Relaxed structures from a DFT study of the Frank partial of vacancy type in CdTe (F-43m)

They can include metastable forms and reference structures, such as a clean host or a free molecule. Learned potentials proposed many of the starting structures, and made any amorphous part.

A clean dipole's atoms and cell (156 Cd and 156 Te atoms), relaxed in r2SCAN:
312
Lattice="25.4174 -24.4674 -2.3723 22.9095 24.4674 2.1998 0 0 9.274" pbc="T T T"
Cd 13.242 -4.275 -0.158
Te 29.187 -2.37 -0.156
Cd 31.816 -1.4 -0.184
Te 29.282 -13.59 -0.062
Cd 23.857 -12.735 -0.053
Cd 31.922 -12.483 -0.077
Te 23.902 -9.903 -0.09
Te 32.019 -9.633 -0.098
Cd 26.587 -8.981 -0.096
Cd 18.561 -8.812 -0.069
Te 39.783 -8.386 -0.093
Cd 34.58 -8.34 -0.105
Te 26.593 -6.155 -0.125
Te 18.586 -6.006 -0.125
Te 34.728 -5.487 -0.137
Cd 21.287 -5.175 -0.13
Cd 29.246 -5.179 -0.122
Te 42.428 -4.336 -0.08
Cd 37.061 -3.731 -0.058
Cd 45.116 -3.341 -0.082
Te 21.418 -2.363 -0.108
Cd 24.053 -1.405 -0.125
Te 37.119 -0.782 -0.052
Te 45.123 -0.48 -0.059
Te 23.703 -21.169 0.02
Cd 26.425 -20.254 0.012
Te 26.512 -17.409 -0.017
Te 18.34 -17.253 0.014
Cd 21.076 -16.453 -0.007
Cd 29.206 -16.439 -0.03
Te 21.148 -13.609 -0.038
Cd 15.805 -12.187 -0.002
Te 15.77 -9.346 -0.034
Cd 42.433 0.482 -0.041
Cd 10.401 -7.59 0.101
Cd 4.993 -3.371 0.09
Cd 2.233 0.456 0.118
Te 10.413 -4.703 0.172
Te 4.913 -0.506 0.18
Cd 10.46 0.717 0.502
Cd 35.035 0.168 1.684
Te 12.748 -0.375 1.788
Te 17.371 -2.252 2.039
Cd 14.655 1.703 2.018
Te 33.267 -2.072 2.146
Cd 20.03 -1.371 2.129
Te 20.091 1.437 2.086
Te 33.305 -13.343 2.24
Cd 35.824 -11.962 2.222
Te 27.956 -9.865 2.224
Te 19.877 -9.785 2.243
Te 35.98 -9.1 2.214
Cd 22.589 -8.949 2.234
Cd 30.606 -8.828 2.217
Cd 38.398 -7.519 2.23
Te 22.596 -6.131 2.192
Te 30.639 -5.999 2.197
Te 14.471 -5.432 2.153
Cd 25.272 -5.225 2.196
Cd 17.295 -5.037 2.194
Cd 33.244 -4.887 2.174
Cd 41.046 -3.41 2.238
Te 25.298 -2.404 2.184
Cd 27.935 -1.44 2.179
Cd 38.407 0.486 2.239
Te 27.783 1.372 2.182
Cd 22.71 2.414 2.152
Te 38.391 3.45 2.213
Cd 41.127 4.335 2.225
Te 30.397 5.082 2.216
Te 22.469 5.225 2.217
Cd 33.138 5.698 2.202
Cd 16.956 5.811 2.246
Cd 25.131 6.155 2.214
Te 33.198 8.504 2.179
Te 16.994 8.667 2.25
Cd 36.025 8.852 2.242
Te 25.095 8.977 2.228
Cd 19.625 9.778 2.239
Cd 27.798 9.826 2.225
Te 27.802 12.652 2.243
Cd 30.553 13.372 2.232
Te 27.812 -21.166 2.331
Cd 22.32 -20.242 2.335
Te 22.426 -17.398 2.313
Te 30.58 -17.345 2.29
Cd 25.138 -16.494 2.297
Cd 17.117 -16.108 2.334
Te 25.213 -13.655 2.266
Te 17.093 -13.261 2.314
Cd 27.902 -12.702 2.252
Cd 19.855 -12.607 2.284
Cd 14.459 -8.278 2.269
Te 38.444 -4.62 2.257
Te 41.074 -0.515 2.277
Cd 46.516 0.447 2.258
Cd 30.417 2.27 2.304
Cd 9.124 4.502 2.35
Te 14.395 4.531 2.277
Te 9.174 7.392 2.31
Cd 11.643 8.89 2.253
Te 11.799 11.748 2.265
Te 35.934 11.731 2.254
Te 19.679 12.625 2.256
Cd 14.286 13.207 2.263
Cd 22.358 13.611 2.25
Te 30.542 16.22 2.264
Te 22.412 16.455 2.269
Cd 16.976 17.264 2.275
Cd 25.12 17.366 2.268
Te 25.173 20.212 2.286
Te 11.662 -8.746 2.408
Te 6.35 -4.343 2.412
Te 6.472 3.339 2.376
Cd 9.096 -3.496 2.461
Te 0.89 -0.474 2.456
Cd 6.223 0.47 2.514
Te 8.857 -0.57 2.622
Cd 34.246 2.119 3.313
Te 16.366 1.424 4.274
Cd 13.093 -4.515 4.429
Te 21.354 -2.336 4.43
Cd 18.955 2.428 4.436
Te 32.016 -9.63 4.535
Cd 26.591 -8.984 4.547
Te 39.786 -8.396 4.545
Cd 34.575 -8.333 4.527
Te 26.594 -6.158 4.518
Te 18.599 -6.001 4.495
Te 34.725 -5.481 4.498
Cd 29.247 -5.183 4.517
Cd 21.296 -5.15 4.505
Te 29.202 -2.373 4.5
Cd 24 -1.4 4.465
Cd 31.83 -1.402 4.467
Cd 16.407 -1.333 4.486
Te 23.911 1.42 4.491
Cd 26.542 2.377 4.493
Te 42.492 3.351 4.546
Te 34.444 4.653 4.494
Cd 37.275 4.788 4.527
Cd 12.856 5.226 4.55
Te 18.496 5.187 4.546
Te 26.432 5.191 4.532
Cd 29.112 6.053 4.53
Cd 21.145 6.175 4.537
Te 29.118 8.865 4.543
Cd 31.877 9.502 4.497
Cd 23.751 9.91 4.547
Te 31.857 12.335 4.548
Cd 26.422 -20.251 4.644
Te 26.508 -17.406 4.616
Cd 21.078 -16.455 4.634
Cd 29.2 -16.433 4.601
Te 21.149 -13.61 4.605
Te 29.279 -13.585 4.571
Cd 23.859 -12.74 4.587
Cd 31.919 -12.481 4.554
Cd 15.804 -12.182 4.627
Te 23.906 -9.907 4.554
Te 15.766 -9.34 4.584
Cd 18.555 -8.811 4.55
Te 42.426 -4.34 4.556
Cd 37.057 -3.723 4.579
Cd 45.114 -3.344 4.552
Te 37.111 -0.774 4.585
Te 45.116 -0.483 4.569
Cd 42.429 0.484 4.591
Te 31.753 1.402 4.598
Te 37.278 7.693 4.557
Te 13.041 8.104 4.562
Cd 7.798 8.253 4.638
Te 21.066 8.987 4.554
Cd 15.569 9.482 4.557
Te 15.671 12.347 4.578
Te 23.752 12.737 4.567
Cd 34.654 12.846 4.579
Cd 18.29 13.503 4.574
Cd 26.463 13.611 4.563
Te 18.355 16.359 4.591
Te 26.495 16.448 4.585
Cd 29.235 17.265 4.583
Cd 21.034 17.36 4.589
Te 21.085 20.21 4.607
Cd 23.8 21.139 4.61
Te 23.7 -21.167 4.654
Te 18.341 -17.254 4.654
Cd 10.379 -7.617 4.735
Cd 5.009 -3.353 4.74
Te 10.478 3.576 4.673
Cd 5.105 4.261 4.699
Te 10.308 -4.707 4.769
Cd 2.273 0.451 4.785
Te 4.967 -0.49 4.88
Cd 9.922 0.455 5.024
Te 12.703 0.646 5.134
Te 13.79 -1.904 5.366
Cd 35.039 0.181 6.337
Cd 14.853 2.007 6.563
Cd 35.819 -11.953 6.846
Te 35.977 -9.093 6.845
Te 22.592 -6.122 6.824
Te 30.64 -6.003 6.836
Te 14.471 -5.481 6.805
Cd 25.27 -5.212 6.832
Cd 17.275 -5.087 6.816
Cd 33.244 -4.891 6.814
Te 25.244 -2.391 6.797
Te 17.657 -2.324 6.782
Te 33.284 -2.074 6.791
Cd 20.274 -1.359 6.827
Cd 27.888 -1.445 6.804
Te 20.089 1.441 6.794
Te 27.782 1.37 6.804
Cd 22.699 2.431 6.822
Te 30.394 5.081 6.849
Cd 33.136 5.694 6.834
Te 33.198 8.502 6.814
Te 30.572 -17.341 6.92
Cd 25.142 -16.498 6.938
Te 25.216 -13.659 6.906
Te 17.089 -13.253 6.949
Te 33.3 -13.334 6.874
Cd 27.905 -12.706 6.893
Cd 19.85 -12.595 6.92
Te 27.961 -9.869 6.865
Te 19.865 -9.771 6.877
Cd 22.578 -8.944 6.865
Cd 30.61 -8.831 6.856
Cd 14.475 -8.31 6.915
Cd 38.398 -7.517 6.862
Te 38.445 -4.618 6.89
Cd 41.048 -3.409 6.875
Te 41.078 -0.514 6.915
Cd 38.409 0.485 6.877
Cd 46.493 0.45 6.887
Cd 30.417 2.269 6.927
Te 38.391 3.45 6.851
Cd 41.127 4.334 6.864
Te 14.406 4.748 6.861
Te 22.468 5.239 6.86
Cd 17.019 5.9 6.86
Cd 25.133 6.157 6.854
Te 17.008 8.735 6.88
Cd 11.668 8.858 6.904
Cd 36.024 8.851 6.879
Te 25.092 8.978 6.867
Cd 19.65 9.806 6.876
Cd 27.795 9.823 6.864
Te 11.809 11.725 6.909
Te 35.935 11.73 6.893
Te 19.688 12.648 6.893
Te 27.796 12.648 6.881
Cd 14.289 13.194 6.903
Cd 30.548 13.36 6.87
Cd 22.369 13.623 6.888
Te 30.523 16.208 6.903
Te 22.419 16.466 6.907
Cd 16.975 17.259 6.912
Cd 25.129 17.376 6.906
Te 25.187 20.221 6.928
Te 27.804 -21.163 6.965
Cd 22.322 -20.245 6.975
Te 22.429 -17.401 6.952
Cd 17.116 -16.101 6.97
Te 11.664 -8.741 7.043
Te 6.485 3.326 7.022
Cd 9.118 4.502 6.983
Te 9.182 7.388 6.962
Te 6.392 -4.326 7.055
Te 0.86 -0.482 7.078
Cd 9.157 -3.503 7.179
Cd 6.381 0.45 7.207
Te 9.05 -0.576 7.495
Cd 34.235 2.116 7.976
Te 13.354 -1.519 8.547
Cd 16.15 -1.37 8.919
Te 16.185 1.421 8.941
Te 23.954 1.413 9.121
Cd 18.786 2.423 9.079
Cd 26.579 2.382 9.128
Te 34.441 4.659 9.132
Cd 31.881 9.501 9.134
Te 31.733 1.404 9.234
Te 42.494 3.349 9.184
Cd 37.273 4.787 9.163
Cd 12.951 5.198 9.247
Te 18.464 5.194 9.189
Te 26.44 5.194 9.169
Cd 29.119 6.055 9.168
Cd 21.125 6.16 9.182
Te 37.278 7.693 9.194
Te 13.058 8.084 9.227
Te 29.122 8.866 9.18
Te 21.059 8.977 9.195
Cd 15.576 9.476 9.212
Cd 23.744 9.907 9.187
Te 15.673 12.342 9.223
Te 31.856 12.334 9.186
Te 23.753 12.737 9.206
Cd 34.651 12.853 9.215
Cd 18.29 13.502 9.215
Cd 26.465 13.616 9.202
Te 18.353 16.358 9.23
Te 26.503 16.454 9.224
Cd 29.242 17.28 9.227
Cd 21.031 17.358 9.226
Te 21.077 20.207 9.243
Cd 23.791 21.132 9.243
Te 10.526 3.593 9.306
Cd 5.095 4.265 9.332
Cd 7.785 8.265 9.27

A clean dipole's atoms and cell (156 Cd and 156 Te atoms), relaxed in r2SCAN:
312
Lattice="25.3429 -24.5534 -2.3589 22.9392 24.5534 2.2059 0 0 9.274" pbc="T T T"
Cd 13.219 -4.276 -0.152
Te 29.184 -13.699 -0.051
Cd 31.832 -12.653 -0.067
Te 23.865 -9.928 -0.082
Te 31.851 -9.818 -0.089
Cd 26.552 -9.013 -0.087
Cd 18.526 -8.816 -0.063
Cd 34.424 -8.664 -0.086
Te 39.75 -8.52 -0.086
Te 26.562 -6.182 -0.118
Te 18.566 -6.01 -0.118
Te 34.532 -5.875 -0.08
Cd 21.267 -5.182 -0.121
Cd 29.223 -5.234 -0.104
Te 42.355 -4.354 -0.055
Cd 36.89 -4.174 -0.108
Cd 45.038 -3.344 -0.065
Te 21.438 -2.371 -0.1
Te 29.185 -2.407 -0.141
Cd 24.075 -1.408 -0.111
Te 23.623 -21.253 0.028
Cd 26.343 -20.342 0.022
Te 26.432 -17.496 -0.006
Te 18.312 -17.218 0.024
Cd 21.056 -16.46 0.003
Cd 29.128 -16.545 -0.019
Te 21.114 -13.617 -0.03
Cd 23.827 -12.761 -0.045
Cd 15.757 -12.177 0.005
Te 15.732 -9.336 -0.027
Cd 31.796 -1.435 -0.026
Te 45.025 -0.477 -0.032
Cd 42.336 0.511 0.006
Te 36.77 0.694 -0.033
Cd 10.356 -7.575 0.106
Cd 4.956 -3.38 0.091
Cd 2.196 0.447 0.112
Te 10.384 -4.693 0.173
Te 4.882 -0.514 0.179
Cd 35.679 -1.903 0.44
Cd 10.449 0.702 0.506
Te 12.743 -0.381 1.794
Te 17.384 -2.258 2.044
Cd 14.665 1.682 2.018
Cd 33.165 -4.843 2.149
Cd 20.045 -1.379 2.134
Te 20.109 1.43 2.089
Cd 30.467 2.364 2.09
Cd 33.109 5.697 2.111
Te 27.894 -9.92 2.24
Te 19.849 -9.781 2.249
Te 35.931 -9.258 2.23
Cd 22.562 -8.957 2.239
Cd 30.55 -8.889 2.244
Te 22.581 -6.137 2.199
Te 30.588 -6.059 2.217
Te 14.448 -5.423 2.162
Cd 25.257 -5.229 2.202
Cd 17.275 -5.042 2.202
Te 38.458 -4.841 2.236
Te 25.323 -2.403 2.202
Te 33.34 -2.044 2.233
Cd 27.963 -1.441 2.2
Te 27.846 1.379 2.161
Cd 22.72 2.425 2.152
Te 30.37 5.148 2.182
Te 22.486 5.238 2.21
Cd 16.973 5.787 2.243
Cd 25.145 6.182 2.201
Te 33.179 8.53 2.203
Te 17.023 8.641 2.248
Cd 11.657 8.861 2.249
Te 25.089 9.006 2.225
Cd 35.986 8.99 2.231
Cd 19.632 9.806 2.235
Cd 27.786 9.868 2.22
Te 27.79 12.698 2.247
Cd 30.528 13.467 2.249
Cd 22.356 13.661 2.249
Te 27.727 -21.257 2.343
Cd 22.26 -20.311 2.348
Te 22.368 -17.457 2.324
Te 30.507 -17.44 2.303
Cd 25.079 -16.555 2.31
Cd 17.101 -16.071 2.345
Te 25.156 -13.712 2.278
Te 33.242 -13.456 2.255
Te 17.063 -13.226 2.321
Cd 27.845 -12.759 2.268
Cd 19.831 -12.603 2.29
Cd 35.78 -12.105 2.25
Cd 14.421 -8.268 2.276
Cd 38.381 -7.717 2.264
Cd 40.945 -3.425 2.257
Te 40.854 -0.482 2.264
Cd 46.435 0.445 2.28
Te 38.406 3.745 2.32
Cd 9.12 4.486 2.345
Te 14.412 4.506 2.276
Cd 41.174 4.463 2.269
Te 9.181 7.372 2.308
Te 11.817 11.713 2.262
Te 35.905 11.855 2.261
Te 19.685 12.657 2.254
Cd 14.31 13.163 2.259
Te 30.528 16.311 2.276
Te 22.408 16.509 2.27
Cd 16.974 17.317 2.278
Cd 25.111 17.435 2.271
Te 25.167 20.283 2.29
Te 11.621 -8.727 2.41
Te 6.317 -4.348 2.415
Te 6.464 3.329 2.374
Cd 9.062 -3.494 2.462
Te 0.855 -0.484 2.455
Cd 6.199 0.461 2.512
Cd 38.267 0.823 2.465
Te 8.839 -0.572 2.626
Te 16.377 1.41 4.277
Cd 13.066 -4.51 4.437
Te 21.37 -2.34 4.439
Te 31.65 1.352 4.43
Cd 18.966 2.413 4.44
Te 31.965 -9.713 4.547
Cd 34.538 -8.425 4.526
Te 26.549 -6.187 4.53
Te 18.585 -5.999 4.502
Te 34.642 -5.565 4.479
Cd 21.284 -5.154 4.512
Cd 29.202 -5.233 4.526
Cd 37.086 -3.997 4.545
Te 29.234 -2.407 4.518
Cd 24.013 -1.398 4.48
Cd 16.417 -1.346 4.492
Te 23.949 1.427 4.479
Cd 26.585 2.384 4.472
Te 34.459 4.869 4.483
Cd 12.867 5.193 4.547
Te 18.515 5.173 4.544
Te 26.444 5.203 4.52
Cd 29.115 6.088 4.547
Cd 21.152 6.191 4.528
Te 29.113 8.902 4.537
Cd 15.588 9.448 4.55
Cd 31.862 9.584 4.5
Cd 23.748 9.948 4.547
Te 26.442 -17.483 4.627
Cd 21.052 -16.467 4.643
Cd 29.135 -16.511 4.613
Te 29.219 -13.661 4.582
Te 21.107 -13.624 4.614
Cd 23.82 -12.77 4.597
Cd 31.864 -12.566 4.566
Cd 15.773 -12.157 4.635
Te 23.856 -9.936 4.562
Te 15.738 -9.318 4.589
Cd 26.539 -9.018 4.556
Cd 18.531 -8.808 4.557
Te 39.778 -8.576 4.565
Te 42.35 -4.353 4.569
Cd 45.034 -3.35 4.568
Cd 31.873 -1.46 4.596
Te 37.209 -0.81 4.644
Te 45.003 -0.483 4.577
Cd 42.294 0.467 4.568
Te 42.47 3.359 4.567
Cd 37.309 5.078 4.601
Te 37.259 7.931 4.579
Te 13.061 8.067 4.554
Cd 7.806 8.232 4.64
Te 21.069 9.006 4.552
Te 15.707 12.31 4.567
Te 31.837 12.416 4.554
Te 23.747 12.778 4.568
Cd 34.628 12.955 4.593
Cd 18.295 13.541 4.572
Cd 26.451 13.671 4.562
Te 18.358 16.404 4.592
Te 26.485 16.51 4.589
Cd 29.218 17.347 4.597
Cd 21.03 17.424 4.59
Te 21.081 20.279 4.61
Cd 23.794 21.213 4.615
Te 23.621 -21.249 4.671
Cd 26.343 -20.331 4.657
Te 18.309 -17.229 4.663
Cd 10.333 -7.604 4.736
Cd 4.971 -3.36 4.742
Te 10.476 3.557 4.668
Cd 5.096 4.252 4.698
Te 10.28 -4.699 4.771
Cd 2.237 0.444 4.787
Te 4.935 -0.498 4.878
Cd 9.92 0.459 5.024
Te 12.706 0.634 5.142
Te 13.798 -1.912 5.372
Cd 34.046 2.342 5.466
Cd 35.097 -0.055 6.35
Cd 14.864 1.989 6.566
Cd 35.774 -12.082 6.842
Te 35.911 -9.234 6.849
Te 22.569 -6.135 6.834
Te 30.599 -6.048 6.841
Te 14.453 -5.475 6.811
Cd 25.244 -5.222 6.844
Cd 17.258 -5.089 6.823
Te 25.264 -2.396 6.808
Te 17.667 -2.329 6.791
Cd 20.287 -1.367 6.837
Cd 27.911 -1.445 6.809
Te 20.118 1.433 6.793
Te 27.782 1.374 6.812
Cd 30.42 2.257 6.8
Cd 22.726 2.439 6.807
Te 38.412 3.667 6.826
Te 30.441 5.087 6.825
Cd 33.151 5.885 6.808
Cd 25.134 6.179 6.838
Te 30.5 -17.436 6.93
Cd 25.085 -16.556 6.946
Te 25.162 -13.713 6.913
Te 33.24 -13.446 6.881
Cd 27.851 -12.761 6.898
Cd 19.813 -12.603 6.929
Te 27.901 -9.922 6.869
Te 19.83 -9.778 6.885
Cd 22.545 -8.958 6.876
Cd 30.553 -8.88 6.851
Cd 14.441 -8.302 6.922
Cd 38.362 -7.704 6.855
Cd 33.266 -5.046 6.86
Te 38.44 -4.816 6.877
Cd 40.966 -3.443 6.9
Te 33.305 -2.16 6.937
Cd 46.387 0.451 6.901
Cd 38.429 0.665 6.867
Cd 41.156 4.45 6.865
Te 14.419 4.729 6.861
Te 22.476 5.248 6.851
Cd 17.034 5.883 6.857
Te 17.027 8.717 6.876
Te 33.171 8.668 6.857
Cd 11.688 8.797 6.903
Te 25.094 9.004 6.861
Cd 36 9.011 6.923
Cd 19.652 9.833 6.874
Cd 27.788 9.88 6.853
Te 11.845 11.653 6.91
Te 35.923 11.877 6.913
Te 19.691 12.678 6.892
Te 27.785 12.705 6.882
Cd 14.329 13.111 6.904
Cd 30.532 13.434 6.881
Cd 22.365 13.675 6.889
Te 30.512 16.284 6.912
Te 22.413 16.52 6.909
Cd 16.973 17.318 6.91
Cd 25.119 17.441 6.912
Te 25.182 20.29 6.934
Te 27.721 -21.256 6.975
Cd 22.246 -20.308 6.987
Te 22.373 -17.456 6.961
Cd 17.07 -16.087 6.978
Te 17.045 -13.239 6.957
Te 11.623 -8.711 7.047
Te 41.008 -0.514 6.953
Te 6.476 3.312 7.02
Cd 9.114 4.474 6.982
Te 9.189 7.355 6.96
Te 6.358 -4.333 7.056
Te 0.808 -0.487 7.074
Cd 9.122 -3.501 7.179
Cd 6.357 0.436 7.206
Te 9.033 -0.577 7.49
Cd 34.43 2.039 8.32
Te 13.356 -1.523 8.553
Cd 16.153 -1.383 8.926
Te 16.202 1.408 8.944
Te 23.961 1.414 9.119
Te 31.786 1.373 9.098
Cd 18.806 2.408 9.076
Cd 26.576 2.393 9.14
Te 34.452 4.749 9.068
Cd 29.116 6.098 9.104
Te 42.445 3.393 9.207
Cd 37.292 4.902 9.184
Cd 12.961 5.166 9.248
Te 18.484 5.179 9.185
Te 26.446 5.21 9.152
Cd 21.135 6.175 9.176
Te 37.255 7.817 9.21
Te 13.079 8.047 9.232
Te 29.108 8.91 9.17
Te 21.065 8.994 9.19
Cd 15.597 9.439 9.215
Cd 31.853 9.6 9.201
Cd 23.743 9.943 9.18
Te 15.714 12.301 9.231
Te 31.835 12.429 9.21
Te 23.749 12.775 9.204
Cd 34.623 12.977 9.228
Cd 18.295 13.545 9.214
Cd 26.454 13.673 9.206
Te 18.354 16.408 9.231
Te 26.494 16.513 9.228
Cd 21.026 17.423 9.229
Cd 29.227 17.359 9.233
Te 21.072 20.278 9.246
Cd 23.784 21.21 9.247
Te 10.527 3.573 9.305
Cd 5.089 4.257 9.328
Cd 7.794 8.245 9.264
